Relaxed structures: R-3m Sb(0001) on R-3m RbLaS2(0001)

2 cells of Sb(0001) on 2 of RbLaS2(0001), with [1-210] along [11-20]; the film is strained by −0.8% and −0.8% in the plane and +1.0% along its normal. The learned potential PET-MAD placed the film on the substrate, for up to three pairs of terminations. DFT then relaxed up to 6 Å on each side of the interface, with the rest of the substrate held and the rest of the film rigid, and the same atoms of each slab alone.

The interface (6 La, 6 Rb, 12 S and 16 Sb atoms), relaxed in r2SCAN+rVV10:
40
Lattice="-2.1476 3.7198 0 -6.4429 -3.7198 0 0 0 51.2" pbc="T T F"
Rb -4.333 -0.021 6.535
S -2.186 -1.259 8.487
S -6.423 -1.226 8.549
La -2.136 1.248 9.994
La -4.32 -2.49 10.078
S -4.273 0.016 11.569
S -0.028 -0.014 11.562
Rb -6.443 -1.24 13.803
Rb -2.148 -1.24 13.803
S -4.295 -2.48 16.079
S -2.148 1.24 16.079
La -4.295 0 17.606
La 0 0 17.606
S -6.443 -1.24 19.133
S -2.148 -1.24 19.133
Rb -4.295 -2.48 21.409
Rb -2.148 1.24 21.409
S -8.567 0.012 23.672
S -4.325 -0.019 23.652
La -4.285 2.484 25.147
La -6.467 -1.256 25.244
S -2.183 1.218 26.665
S -6.414 1.254 26.726
Rb -4.268 0.011 28.69
Sb -2.059 1.266 31.641
Sb -6.378 1.254 31.701
Sb -8.538 0.005 33.2
Sb -4.206 0.027 33.209
Sb -6.363 -1.221 35.526
Sb -4.216 2.498 35.531
Sb -6.366 1.257 37.053
Sb -2.071 1.257 37.053
Sb -8.514 0.017 39.339
Sb -4.219 0.017 39.339
Sb -6.371 -1.226 40.847
Sb -4.223 2.494 40.847
Sb -6.373 1.255 43.189
Sb -2.078 1.255 43.189
Sb -8.519 0.016 44.706
Sb -4.224 0.016 44.706

The slab of R-3m RbLaS2(0001) alone (6 La, 6 Rb and 12 S atoms), relaxed in r2SCAN+rVV10:
24
Lattice="-2.1476 3.7198 0 -6.4429 -3.7198 0 0 0 35.84" pbc="T T F"
Rb -4.333 -0.021 6.854
S -2.186 -1.259 8.806
S -6.423 -1.226 8.868
La -2.136 1.248 10.312
La -4.32 -2.49 10.397
S -4.273 0.016 11.887
S -0.028 -0.014 11.88
Rb -6.443 -1.24 14.121
Rb -2.148 -1.24 14.121
S -4.295 -2.48 16.397
S -2.148 1.24 16.397
La -4.295 0 17.924
La 0 0 17.924
S -6.443 -1.24 19.451
S -2.148 -1.24 19.451
Rb -4.295 -2.48 21.728
Rb -2.148 1.24 21.728
S -6.412 -3.701 24.002
S -4.327 -0.018 23.984
La -2.131 -1.229 25.465
La -6.464 -1.252 25.567
S -2.178 1.223 26.995
S -4.259 -2.458 27.082
Rb -4.248 0.029 28.991

The strained slab of R-3m Sb(0001) alone (16 Sb atoms), relaxed in r2SCAN+rVV10:
16
Lattice="-2.1476 3.7198 0 -6.4429 -3.7198 0 0 0 26.88" pbc="T T F"
Sb -6.37 1.253 6.904
Sb -2.074 1.253 6.904
Sb -8.524 0.009 8.438
Sb -4.229 0.009 8.439
Sb -6.367 -1.228 10.777
Sb -4.22 2.492 10.777
Sb -6.374 1.247 12.302
Sb -2.079 1.248 12.302
Sb -8.522 0.008 14.587
Sb -4.227 0.008 14.587
Sb -6.379 -1.235 16.096
Sb -4.231 2.484 16.096
Sb -6.381 1.246 18.438
Sb -2.086 1.246 18.438
Sb -8.527 0.006 19.955
Sb -4.232 0.006 19.955
